Relaxed structures: ZnAt2

In ZnAt2, every Zn atom was replaced by Mg, Cd or Hg. Each began in the structure of ZnAt2, and the atoms and the lattice relaxed within its symmetry.

ZnAt2 (P42/nmc), relaxed in rVV10 (our DFT code):
{"group": "P4_2/nmc", "origin": 2, "cell": {"a": 4.334, "c": 12.648}, "sites": [["At", "4d", 0.25, 0.25, 0.3858], ["Zn", "2a", 0.25, 0.75, 0.25]]}

ZnAt2 (P42/nmc), relaxed in r2SCAN+D3(BJ) (our DFT code):
{"group": "P4_2/nmc", "origin": 2, "cell": {"a": 4.277, "c": 12.87}, "sites": [["At", "4d", 0.25, 0.25, 0.3805], ["Zn", "2a", 0.25, 0.75, 0.25]]}

ZnAt2 (P42/nmc), relaxed in optB86b-vdW (VASP):
{"group": "P4_2/nmc", "origin": 2, "cell": {"a": 4.286, "c": 12.721}, "sites": [["At", "4d", 0.25, 0.25, 0.3837], ["Zn", "2a", 0.25, 0.75, 0.25]]}

ZnAt2 (P42/nmc), relaxed in r2SCAN+D4+SOC (our DFT code):
{"group": "P4_2/nmc", "origin": 2, "cell": {"a": 4.316, "c": 12.945}, "sites": [["At", "4d", 0.25, 0.25, 0.381], ["Zn", "2a", 0.25, 0.75, 0.25]]}

ZnAt2 (P42/nmc), relaxed in LDA (CP2K):
{"group": "P4_2/nmc", "origin": 2, "cell": {"a": 4.226, "c": 12.477}, "sites": [["At", "4d", 0.25, 0.25, 0.3842], ["Zn", "2a", 0.25, 0.75, 0.25]]}

MgAt2 (P42/nmc), relaxed in rVV10 (our DFT code):
{"group": "P4_2/nmc", "origin": 2, "cell": {"a": 4.456, "c": 13.074}, "sites": [["At", "4d", 0.25, 0.25, 0.3883], ["Mg", "2a", 0.25, 0.75, 0.25]]}

MgAt2 (P42/nmc), relaxed in r2SCAN+D3(BJ) (our DFT code):
{"group": "P4_2/nmc", "origin": 2, "cell": {"a": 4.433, "c": 13.27}, "sites": [["At", "4d", 0.25, 0.25, 0.3838], ["Mg", "2a", 0.25, 0.75, 0.25]]}

MgAt2 (P42/nmc), relaxed in optB86b-vdW (VASP):
{"group": "P4_2/nmc", "origin": 2, "cell": {"a": 4.431, "c": 13.189}, "sites": [["At", "4d", 0.25, 0.25, 0.3862], ["Mg", "2a", 0.25, 0.75, 0.25]]}

MgAt2 (P42/nmc), relaxed in r2SCAN+D4+SOC (our DFT code):
{"group": "P4_2/nmc", "origin": 2, "cell": {"a": 4.456, "c": 13.406}, "sites": [["At", "4d", 0.25, 0.25, 0.3837], ["Mg", "2a", 0.25, 0.75, 0.25]]}

MgAt2 (P42/nmc), relaxed in LDA (CP2K):
{"group": "P4_2/nmc", "origin": 2, "cell": {"a": 4.379, "c": 12.872}, "sites": [["At", "4d", 0.25, 0.25, 0.3906], ["Mg", "2a", 0.25, 0.75, 0.25]]}

CdAt2 (P42/nmc), relaxed in rVV10 (our DFT code):
{"group": "P4_2/nmc", "origin": 2, "cell": {"a": 4.548, "c": 12.813}, "sites": [["At", "4d", 0.25, 0.25, 0.3953], ["Cd", "2a", 0.25, 0.75, 0.25]]}

CdAt2 (P42/nmc), relaxed in r2SCAN+D3(BJ) (our DFT code):
{"group": "P4_2/nmc", "origin": 2, "cell": {"a": 4.497, "c": 13.112}, "sites": [["At", "4d", 0.25, 0.25, 0.3893], ["Cd", "2a", 0.25, 0.75, 0.25]]}

CdAt2 (P42/nmc), relaxed in optB86b-vdW (VASP):
{"group": "P4_2/nmc", "origin": 2, "cell": {"a": 4.498, "c": 12.911}, "sites": [["At", "4d", 0.25, 0.25, 0.3928], ["Cd", "2a", 0.25, 0.75, 0.25]]}

CdAt2 (P42/nmc), relaxed in r2SCAN+D4+SOC (our DFT code):
{"group": "P4_2/nmc", "origin": 2, "cell": {"a": 4.53, "c": 13.189}, "sites": [["At", "4d", 0.25, 0.25, 0.3901], ["Cd", "2a", 0.25, 0.75, 0.25]]}

CdAt2 (P42/nmc), relaxed in LDA (CP2K):
{"group": "P4_2/nmc", "origin": 2, "cell": {"a": 4.452, "c": 12.582}, "sites": [["At", "4d", 0.25, 0.25, 0.395], ["Cd", "2a", 0.25, 0.75, 0.25]]}

HgAt2 (P42/nmc), relaxed in optB86b-vdW (VASP):
{"group": "P4_2/nmc", "origin": 2, "cell": {"a": 4.554, "c": 12.526}, "sites": [["At", "4d", 0.25, 0.25, 0.3977], ["Hg", "2a", 0.25, 0.75, 0.25]]}

HgAt2 (P42/nmc), relaxed in r2SCAN+D4+SOC (our DFT code):
{"group": "P4_2/nmc", "origin": 2, "cell": {"a": 4.601, "c": 12.599}, "sites": [["At", "4d", 0.25, 0.25, 0.3964], ["Hg", "2a", 0.25, 0.75, 0.25]]}

HgAt2 (P42/nmc), relaxed in LDA (CP2K):
{"group": "P4_2/nmc", "origin": 2, "cell": {"a": 4.513, "c": 12.164}, "sites": [["At", "4d", 0.25, 0.25, 0.3994], ["Hg", "2a", 0.25, 0.75, 0.25]]}
